Relaxed surfaces of Hf4ON (P21/c)

Miller indices refer to the conventional cell with roughly a = 6.4 Å, b = 5.1 Å, c = 6.5 Å, beta = 119.6°. A slab's termination, or an adsorbate's site, needn't be the most stable one. Unless it was free, the lattice is the bulk crystal's, which may come from another functional.

A (010) slab (32 Hf, 8 N and 8 O atoms), relaxed in r2SCAN:
48
Lattice="6.3858 0 0 -0.0011 11.2596 0 0 0 25.1924" pbc="T T F"
N 1.602 2.716 7.808
O 1.603 8.349 7.793
Hf 0.063 3.71 8.708
Hf 3.137 3.682 8.686
Hf 0.045 9.31 8.713
Hf 3.14 9.354 8.743
Hf 4.739 0.843 8.839
Hf 1.601 0.946 8.776
Hf 4.845 6.488 8.844
Hf 1.581 6.58 8.8
N 3.214 -0.001 10.073
O 6.357 0.012 10.093
O 3.2 5.646 10.097
N 6.382 5.629 10.071
Hf 0.019 1.874 11.342
Hf 3.168 1.864 11.324
Hf 1.579 4.68 11.281
Hf 4.807 4.689 11.281
Hf 3.218 7.511 11.335
Hf 6.375 7.503 11.322
Hf 1.617 10.328 11.251
Hf 4.777 10.31 11.312
N 1.592 2.82 12.591
O 4.783 2.809 12.605
N 4.792 8.439 12.602
O 1.601 8.45 12.588
Hf 4.768 0.931 13.941
Hf 1.607 0.95 13.881
Hf 3.166 3.748 13.857
Hf 0.009 3.757 13.87
Hf 1.578 6.571 13.912
Hf 4.805 6.579 13.912
Hf 3.217 9.395 13.869
Hf 6.366 9.385 13.851
N 3.172 0.001 15.12
N 0.003 5.631 15.121
O 3.185 5.614 15.095
O 0.027 11.248 15.1
Hf 1.54 4.772 16.349
Hf 3.244 1.905 16.449
Hf 4.803 4.68 16.392
Hf 4.783 10.314 16.416
Hf 1.646 10.417 16.353
Hf 6.34 1.95 16.48
Hf 6.321 7.549 16.485
Hf 3.247 7.578 16.506
O 4.781 2.911 17.4
N 4.783 8.543 17.385

A (110) slab (24 Hf, 6 N and 6 O atoms), relaxed in r2SCAN with the first 12 atoms held:
36
Lattice="6.4724 0 0 3.1507 7.5381 0 0 0 25.0233" pbc="T T F"
Hf 8.024 4.239 11.255
Hf 4.787 4.262 11.28
N 1.575 2.046 11.561
O 6.387 5.815 11.561
Hf 7.986 7.369 11.842
Hf 4.75 7.392 11.867
Hf 3.226 2.227 13.109
Hf 6.462 2.242 13.126
O 0 0 13.438
N 4.812 3.769 13.438
Hf 3.161 5.296 13.751
Hf 6.397 5.311 13.768
Hf 1.587 0.604 7.563
O 6.255 2.544 7.613
Hf 4.843 0.874 7.701
N 4.719 6.126 7.943
Hf 4.679 4.027 8.098
Hf 7.878 3.819 8.209
Hf 6.378 6.265 9.331
Hf 3.092 6.357 9.37
O 3.126 4.094 9.601
N 4.781 0.336 9.706
Hf 3.152 1.843 9.983
Hf 6.43 1.882 10.037
Hf 1.608 0.17 14.987
Hf 4.871 0.164 15.044
O 3.259 1.71 15.281
N 8.049 5.497 15.382
Hf 1.637 3.267 15.622
Hf 4.843 3.297 15.621
Hf 3.282 5.757 16.774
Hf 6.481 5.625 16.856
O 6.467 3.432 17.027
N 4.871 7.153 17.311
Hf 3.175 1.144 17.369
Hf 6.568 1.321 17.359

A (210) slab (40 Hf, 10 N and 10 O atoms), relaxed in r2SCAN with the first 24 atoms held:
60
Lattice="6.4724 0 0 3.1507 11.6076 0 0 0 26.2107" pbc="T T F"
Hf 1.6 3.828 10.937
Hf 4.836 3.798 10.921
Hf 3.161 9.587 10.96
Hf 6.397 9.607 10.971
O 3.236 2.237 11.158
N 4.812 8.041 11.158
Hf 3.226 6.475 11.345
Hf 4.873 0.647 11.379
Hf 1.637 0.677 11.395
Hf 6.462 6.496 11.356
O 6.472 4.475 12.377
N 8.048 10.279 12.377
Hf 3.247 2.474 13.41
Hf 6.483 2.454 13.399
Hf 4.836 8.273 13.359
Hf 8.072 8.303 13.376
N 1.661 0.909 13.597
O 3.236 6.712 13.597
Hf 4.873 5.122 13.817
Hf 1.637 5.152 13.834
Hf 3.226 10.95 13.783
Hf 6.462 10.97 13.794
N 4.897 3.146 14.816
O 6.472 8.95 14.816
O 3.172 7.058 7.829
N 1.583 1.234 7.949
Hf 3.138 5.133 8.545
O 6.328 9.43 8.519
Hf 4.65 10.938 8.496
N 4.773 3.647 8.572
Hf 6.344 5.127 8.68
Hf 7.887 10.929 8.659
Hf 3.225 2.029 8.894
Hf 6.416 2.054 8.927
Hf 4.755 7.819 8.934
Hf 8.039 7.807 8.92
O 6.451 0.02 9.893
N 8.051 5.839 9.896
Hf 4.916 1.146 15.795
Hf 1.687 1.154 15.81
Hf 6.481 6.904 15.844
Hf 3.248 6.96 15.88
N 1.672 5.397 16.04
O 3.255 11.182 16.053
Hf 3.301 3.842 16.231
Hf 6.533 3.802 16.217
Hf 8.09 9.619 16.242
Hf 4.867 9.594 16.253
O 3.332 1.812 17.256
N 4.904 7.619 17.272
Hf 1.64 5.594 18.193
Hf 4.954 5.615 18.193
Hf 3.185 11.443 18.238
Hf 6.564 11.363 18.197
Hf 1.701 2.449 18.585
Hf 4.958 2.451 18.588
Hf 3.298 8.335 18.59
Hf 6.543 8.283 18.571
N 8.141 9.829 18.608
O 6.569 3.981 18.659

A (12-1) slab (40 Hf, 10 N and 10 O atoms), relaxed in r2SCAN with the first 24 atoms held:
60
Lattice="6.4719 0 0 0.1722 12.2228 0 0 0 26.1834" pbc="T T F"
N 4.897 4.649 10.974
O 4.983 10.761 10.974
Hf 4.812 0.755 11.34
Hf 1.605 0.728 11.359
Hf 3.321 6.005 11.735
Hf 6.528 6.037 11.727
O 6.472 2.125 12.132
N 6.558 8.236 12.132
Hf 6.588 10.435 12.538
Hf 3.324 10.468 12.529
Hf 1.66 3.494 12.924
Hf 4.867 3.522 12.905
O 1.661 5.712 13.29
N 1.747 11.823 13.29
Hf 1.662 7.929 13.656
Hf 4.927 7.901 13.675
Hf 3.206 0.988 14.043
Hf 6.47 0.956 14.051
N 3.236 3.187 14.448
O 3.322 9.299 14.448
Hf 6.473 5.419 14.845
Hf 3.266 5.386 14.854
Hf 1.717 10.696 15.222
Hf 4.982 10.668 15.24
O 0.102 0.359 7.716
N 6.486 6.236 7.798
Hf 0.152 8.222 7.995
Hf 3.256 8.386 8.078
Hf 4.872 1.245 8.352
Hf 1.65 1.464 8.383
N 1.821 9.78 8.562
O 1.615 3.528 8.796
Hf 1.653 5.696 8.907
Hf 4.943 5.816 9.054
Hf 0.209 11.111 9.357
Hf 3.379 11.111 9.461
N 3.233 1.139 9.812
O 3.323 7.2 9.866
Hf 3.28 3.299 10.243
Hf 6.483 3.298 10.241
Hf 1.689 8.536 10.609
Hf 4.969 8.551 10.603
O 4.812 0.681 15.608
N 4.866 6.767 15.603
Hf 1.625 2.893 15.958
Hf 4.838 2.871 15.98
Hf 6.496 8.126 16.341
Hf 3.31 8.14 16.368
O 6.47 4.245 16.703
N 6.565 10.357 16.751
Hf 3.126 0.342 17.164
Hf 6.455 0.367 17.176
Hf 4.937 5.65 17.512
Hf 1.62 5.714 17.542
O 1.693 7.846 17.791
N 1.548 1.686 18.022
Hf 1.563 9.899 18.235
Hf 4.925 10.087 18.166
Hf 3.214 3.169 18.439
Hf 0.064 3.136 18.533

A (22-1) slab (48 Hf, 12 N and 12 O atoms), relaxed in r2SCAN with the first 30 atoms held:
72
Lattice="8.17 0 0 -0.0009 11.2596 0 0 0 26.9564" pbc="T T F"
Hf 2.392 1.895 11.483
O 0.341 2.815 11.511
Hf 6.461 3.735 11.539
Hf 2.375 7.516 11.532
N 0.341 8.445 11.511
Hf 6.477 9.374 11.49
O 3.179 0 12.507
Hf 5.244 0.929 12.504
Hf 1.165 4.71 12.506
N 3.178 5.63 12.507
Hf 5.192 6.55 12.508
Hf 1.113 10.331 12.51
Hf 8.05 1.886 13.524
N 6.016 2.815 13.503
Hf 3.981 3.744 13.482
Hf 8.066 7.525 13.475
O 6.015 8.445 13.503
Hf 3.965 9.365 13.531
N 0.683 0 14.499
Hf 2.697 0.921 14.5
Hf 6.788 4.701 14.502
O 0.683 5.63 14.499
Hf 2.748 6.559 14.495
Hf 6.839 10.34 14.497
Hf 5.57 1.895 15.466
O 3.52 2.815 15.494
Hf 1.47 3.736 15.522
Hf 5.554 7.516 15.516
N 3.52 8.445 15.494
Hf 1.485 9.374 15.473
O 5.471 3.098 7.568
Hf 7.241 1.937 7.711
Hf 3.366 3.559 7.681
Hf 7.292 7.435 7.665
N 5.646 8.589 7.759
O 0.08 11.242 8.448
N 0.027 5.61 8.529
Hf 1.974 6.501 8.627
Hf 6.184 10.353 8.583
Hf 1.996 0.967 8.665
Hf 6.196 4.772 8.657
Hf 0.751 3.743 9.427
Hf 4.904 7.575 9.438
N 2.837 2.797 9.525
O 2.826 8.447 9.467
Hf 0.81 9.329 9.542
Hf 4.912 1.832 9.58
Hf 7.697 0.932 10.534
Hf 3.578 4.69 10.491
Hf 3.644 10.304 10.502
O 5.648 5.637 10.565
Hf 7.722 6.598 10.554
N 5.658 11.249 10.551
O 6.368 0.017 16.438
Hf 4.279 10.328 16.407
Hf 4.299 4.666 16.458
Hf 0.293 0.944 16.559
N 6.333 5.608 16.562
Hf 0.209 6.55 16.587
Hf 3.033 1.884 17.445
Hf 7.211 3.68 17.387
Hf 7.095 9.338 17.436
Hf 3.057 7.563 17.455
O 1.039 8.464 17.524
N 1.025 2.808 17.561
Hf 1.921 4.625 18.325
Hf 1.911 10.324 18.327
Hf 5.865 0.79 18.378
O 3.748 5.723 18.366
Hf 5.777 6.402 18.427
N 3.816 0.108 18.481
Hf 4.683 9.421 19.181

A (110) slab (48 Hf, 12 N and 12 O atoms), relaxed in r2SCAN:
72
Lattice="8.2375 0 0 -3.0175 11.8457 0 0 0 26.2653" pbc="T T F"
N -1.146 5.862 7.654
O 8.06 0.042 7.803
Hf 6.276 0.972 7.83
Hf -0.859 3.892 7.881
Hf 0.55 6.866 7.884
Hf 1.808 9.787 8.014
Hf 0.827 1.393 9.075
Hf 3.399 7.397 9.143
Hf 4.749 10.289 9.125
Hf 2.101 4.355 9.152
O 2.921 2.301 9.274
O 5.535 8.261 9.293
N 7.05 2.188 9.388
N 1.428 8.222 9.45
Hf 6.297 6.098 9.598
Hf 3.73 0.19 9.725
Hf 5 3.094 9.692
Hf -0.635 9.037 9.74
Hf -0.43 3.634 10.905
Hf 0.87 6.635 10.9
Hf 6.456 0.685 10.958
Hf 2.199 9.579 10.989
N 1.631 4.55 11.235
O 5.743 4.531 11.252
O 0.12 10.456 11.293
N 4.26 10.466 11.269
Hf 3.705 5.418 11.547
Hf -1.928 11.341 11.548
Hf 2.414 2.454 11.6
Hf 5.033 8.386 11.6
Hf 3.915 0.008 12.837
Hf 5.248 2.972 12.827
Hf 6.535 5.945 12.805
Hf -0.366 8.899 12.857
N 1.915 0.877 13.133
O 6.034 0.877 13.133
O 0.407 6.8 13.133
N 4.525 6.8 13.133
Hf -0.084 1.747 13.429
Hf 1.179 4.701 13.409
Hf 3.803 10.629 13.438
Hf 2.516 7.655 13.461
Hf 2.741 2.26 14.717
Hf 4.018 5.215 14.666
Hf 5.346 8.183 14.718
Hf -1.601 11.146 14.666
O 0.694 3.144 14.972
N 4.791 3.135 14.996
N -0.817 9.05 15.031
O 3.308 9.07 15.013
Hf 5.612 1.07 15.308
Hf 6.852 4.022 15.277
Hf -0.056 6.966 15.365
Hf 1.243 9.967 15.36
Hf 0.101 1.564 16.541
Hf 1.449 4.563 16.526
Hf 4.051 10.506 16.574
Hf 2.754 7.502 16.668
N -0.614 5.378 16.815
N 2.001 11.413 16.878
O 3.516 5.34 16.973
O -2.107 11.299 16.991
Hf 4.302 3.312 17.141
Hf 5.652 6.203 17.122
Hf -1.287 9.246 17.113
Hf 3.004 0.361 17.191
Hf 7.243 3.813 18.251
Hf 5.793 0.783 18.436
Hf 0.263 6.734 18.381
Hf 1.672 9.708 18.384
O 4.009 1.713 18.462
N 1.959 7.739 18.611

A (112) slab (48 Hf, 12 N and 12 O atoms), relaxed in r2SCAN with the first 30 atoms held:
72
Lattice="8.17 0 0 3.8617 11.4396 0 0 0 26.7616" pbc="T T F"
Hf 7.688 2.188 11.241
Hf 9.64 7.931 11.228
O 0 0 11.421
N 6.016 5.72 11.421
Hf 2.392 3.509 11.613
Hf 4.344 9.252 11.6
Hf 2.065 0.454 12.231
Hf 3.981 6.159 12.239
O 8.511 3.986 12.401
N 6.357 9.706 12.401
Hf 4.871 1.814 12.562
Hf 6.788 7.518 12.571
Hf 6.461 4.463 13.188
Hf 8.371 10.16 13.201
N 2.837 2.252 13.381
O 8.853 7.972 13.381
Hf 7.383 0.041 13.574
Hf 9.335 5.785 13.561
Hf 8.973 2.691 14.2
Hf 10.918 8.426 14.191
O 5.333 0.519 14.361
N 3.178 6.238 14.361
Hf 3.609 4.05 14.531
Hf 5.554 9.786 14.522
Hf 3.282 0.996 15.148
Hf 5.192 6.692 15.161
O 5.674 4.505 15.341
N 3.52 10.224 15.341
Hf 6.156 2.317 15.521
Hf 8.066 8.014 15.534
Hf 8.607 10.46 7.837
Hf 6.789 4.842 7.896
N 8.439 1.373 8.157
Hf 6.47 1.582 8.29
N 8.89 5.157 8.369
Hf 8.538 7.305 8.375
O 6.76 11.007 8.531
Hf 1.13 3.11 8.747
Hf 2.988 8.771 8.696
Hf 4.772 11.224 9.237
Hf 2.69 5.661 9.324
O 3.143 3.417 9.357
N 9.165 9.17 9.431
Hf 3.691 1.259 9.684
Hf 5.627 6.988 9.699
Hf 5.209 3.941 10.242
Hf 7.165 9.614 10.324
N 5.704 1.73 10.369
O 3.513 7.416 10.361
Hf 8.07 5.322 10.633
Hf 9.957 10.942 10.627
Hf 7.747 4.976 16.111
Hf 9.63 10.64 16.094
N 8.156 2.77 16.372
Hf 2.405 6.326 16.447
O 5.991 8.518 16.388
Hf 0.449 0.572 16.533
Hf 1.99 3.196 17.142
Hf 3.917 8.986 17.178
O 2.559 1.067 17.349
N 8.548 6.759 17.309
Hf 6.863 10.306 17.416
Hf 4.788 4.583 17.477
Hf 4.619 1.487 17.945
Hf 6.549 7.129 18.024
O 2.747 4.947 18.198
Hf 7.272 2.986 18.377
Hf 9.231 8.612 18.382
N 8.804 10.813 18.362
Hf 9.08 5.49 18.916
Hf 10.794 11.203 18.924
O 11.109 9.238 19.098

A (21-3) slab (48 Hf, 12 N and 12 O atoms), relaxed in r2SCAN:
72
Lattice="8.2375 0 0 3.8309 11.4012 0 0 0 26.4253" pbc="T T F"
Hf 5.429 3.879 7.676
Hf 7.234 9.608 7.704
O 3.175 3.543 8.216
N 5.107 9.262 8.241
Hf 3.519 1.367 8.282
Hf 5.451 7.134 8.251
N 7.251 3.334 8.4
O 9.158 9.072 8.413
Hf 2.862 5.66 8.617
Hf 4.732 11.328 8.564
Hf 9.238 3.092 9.098
Hf 2.987 8.773 9.13
Hf 6.412 1.72 9.488
Hf 8.391 7.44 9.502
Hf 8.67 10.508 10.132
O 8.518 1.313 10.228
Hf 6.74 4.763 10.167
O 6.351 6.954 10.236
N 10.442 7.009 10.208
N 4.392 1.271 10.263
Hf 3.936 3.472 10.473
Hf 5.852 9.214 10.484
Hf 2.334 0.878 11.14
Hf 4.219 6.596 11.121
Hf 9.617 5.231 11.374
Hf 11.571 10.921 11.396
Hf 7.99 2.607 12.094
Hf 9.907 8.253 12.091
O 3.427 4.783 12.246
N 7.56 4.777 12.222
N 5.342 10.493 12.244
O 9.484 10.483 12.223
Hf 5.172 1.299 12.395
Hf 7.097 6.948 12.408
Hf 7.365 10.069 13.043
Hf 5.483 4.35 13.07
Hf 2.637 3.006 13.382
Hf 4.518 8.724 13.355
Hf 0.999 0.374 14.03
Hf 2.905 6.126 14.017
N 4.659 2.582 14.182
O 8.755 2.592 14.202
O 6.575 8.291 14.179
N 10.679 8.298 14.203
Hf 8.332 4.822 14.335
Hf 10.249 10.468 14.331
Hf 6.668 2.154 15.03
Hf 8.621 7.844 15.051
Hf 3.836 0.795 15.285
Hf 5.782 6.478 15.304
Hf 4.149 3.861 15.941
Hf 6.066 9.602 15.953
N 1.778 0.402 16.163
O 5.89 0.36 16.198
O 3.65 6.12 16.19
N 7.796 6.066 16.217
Hf 1.331 2.567 16.293
Hf 3.262 8.312 16.258
Hf 9.847 5.634 16.924
Hf 11.827 11.354 16.938
Hf 7.015 4.302 17.295
Hf 9.001 9.983 17.327
Hf 7.14 7.415 17.808
Hf 5.27 1.746 17.861
O 9.081 4.003 18.012
N 10.988 9.74 18.026
Hf 2.651 0.306 18.143
N 4.895 3.812 18.184
Hf 4.55 5.941 18.174
O 6.827 9.531 18.209
Hf 2.768 3.467 18.721
Hf 4.572 9.196 18.75

A (10-2) slab (32 Hf, 8 N and 8 O atoms), relaxed in r2SCAN with the first 24 atoms held:
48
Lattice="5.0962 0 0 0 11.1101 0 0 0 26.3474" pbc="T T F"
Hf 3.805 1.08 10.743
N 2.548 2.902 10.74
Hf 1.291 4.725 10.736
Hf 3.839 6.635 10.743
N 0 8.457 10.74
Hf 1.257 10.28 10.736
Hf 1.263 2.013 12.339
Hf 1.286 7.568 12.339
O 2.548 0.15 12.358
Hf 3.811 3.841 12.376
O 0 5.705 12.358
Hf 3.834 9.396 12.376
Hf 3.839 1.13 13.979
N 0 2.952 13.976
Hf 1.257 4.774 13.972
Hf 3.805 6.685 13.979
N 2.548 8.507 13.976
Hf 1.291 10.329 13.972
O 0 0.199 15.593
Hf 1.286 2.063 15.575
Hf 3.834 3.891 15.612
O 2.548 5.754 15.593
Hf 1.263 7.618 15.575
Hf 3.811 9.446 15.612
Hf 3.923 1.17 7.579
N 0.035 2.822 7.622
Hf 1.133 4.522 7.553
Hf 3.722 6.725 7.579
N 2.513 8.377 7.622
Hf 1.415 10.077 7.553
O 0.036 0.091 8.996
O 2.512 5.646 8.996
Hf 1.353 1.931 9.112
Hf 1.195 7.486 9.112
Hf 3.822 3.818 9.154
Hf 3.823 9.373 9.154
Hf 3.869 1.177 17.215
Hf 1.279 4.812 17.204
Hf 3.775 6.732 17.215
Hf 1.269 10.367 17.204
N 2.585 3.007 17.314
N 5.06 8.562 17.314
O 2.574 0.272 18.736
Hf 1.337 1.965 18.693
Hf 3.905 4.088 18.733
O 5.071 5.827 18.736
Hf 1.211 7.52 18.693
Hf 3.739 9.643 18.733
